Relaxed structures from a DFT study of the aqueous cleavage of the Ge-Ge bond of GeH2(GeH3)-GeH3 (a cluster model of germanium) by water (helped by NH3); 3 further explicit waters

They can include metastable forms and fragments. Learned potentials proposed many of the starting structures.

The reactants' complex (3 Ge, 19 H, 1 N and 4 O atoms, singlet), relaxed in B3LYP-D4 in a continuum of water:
27
pbc="F F F"
Ge -1.468 -0.397 -2.913
Ge -1.47 0.882 -0.839
Ge 0.234 2.619 -0.94
O -0.117 -2.715 2.016
N 0.059 1.637 2.78
O 1.521 -0.44 1.847
O 1.749 -1.096 -0.803
O 0.004 -3.213 -0.77
H -0.025 -0.649 -3.395
H -2.215 0.372 -4.023
H -2.156 -1.769 -2.733
H -1.221 -0.055 0.36
H -2.859 1.531 -0.639
H 1.642 1.991 -0.997
H 0.041 3.47 -2.214
H 0.177 3.567 0.277
H 0.466 -1.924 2.023
H -0.16 -2.96 1.066
H -0.925 1.478 2.549
H 0.313 2.536 2.363
H 0.11 1.755 3.794
H 1.001 0.36 2.201
H 2.355 -0.455 2.34
H 1.676 -0.771 0.128
H 1.488 -0.343 -1.355
H -0.812 -2.984 -1.24
H 0.594 -2.427 -0.884

The products' complex (3 Ge, 19 H, 1 N and 4 O atoms, singlet), relaxed in B3LYP-D4 in a continuum of water:
27
pbc="F F F"
Ge 0.852 -2.904 -1.507
Ge -0.437 -1.956 0.33
Ge -2.211 1.029 -2.128
O -1.556 1.598 1.616
N 1.608 0.784 -1.356
O 0.166 -0.258 0.663
O 1.841 0.043 2.779
O 0.405 2.374 3.482
H 0.576 -2.138 -2.814
H 2.357 -2.82 -1.187
H 0.466 -4.384 -1.704
H -1.946 -1.834 0.036
H -0.227 -2.693 1.669
H -1.339 2.137 -1.513
H -2.93 1.582 -3.373
H -1.328 -0.161 -2.533
H -1.769 2.191 0.88
H 2.554 0.402 -1.405
H 1.702 1.798 -1.261
H 1.171 0.612 -2.264
H 0.977 1.589 3.335
H 0.699 0.131 -0.115
H -0.963 0.908 1.217
H 1.682 -0.691 3.392
H -3.257 0.568 -1.099
H 1.239 -0.131 2.009
H -0.333 2.225 2.851

An intermediate (3 Ge, 19 H, 1 N and 4 O atoms, singlet), relaxed in B3LYP-D4 in a continuum of water:
27
pbc="F F F"
Ge 2.227 -0.056 3
Ge 0.072 1.057 2.764
Ge -0.676 -2.351 0.032
O -0.465 0.823 1.016
N 0.687 -0.24 -2.767
O -2.113 -0.117 -2.499
O 1.561 1.451 -0.705
O -2.298 1.913 -0.647
H 3.134 0.351 1.822
H 2.909 0.351 4.321
H 2.041 -1.585 2.981
H 0.129 2.589 2.89
H -1.043 0.478 3.658
H 0.465 -2.812 -0.997
H -1.868 -2.549 -1.031
H -0.857 -3.798 0.689
H -2.239 0.607 -1.835
H -0.543 -0.154 0.798
H 1.093 0.393 -2.033
H 1.035 0.022 -3.694
H -0.361 -0.169 -2.738
H 0.957 -1.209 -2.561
H -2.214 -0.94 -1.986
H 2.365 1.148 -0.256
H 0.833 1.261 -0.059
H -3.16 1.964 -0.207
H -1.674 1.572 0.045
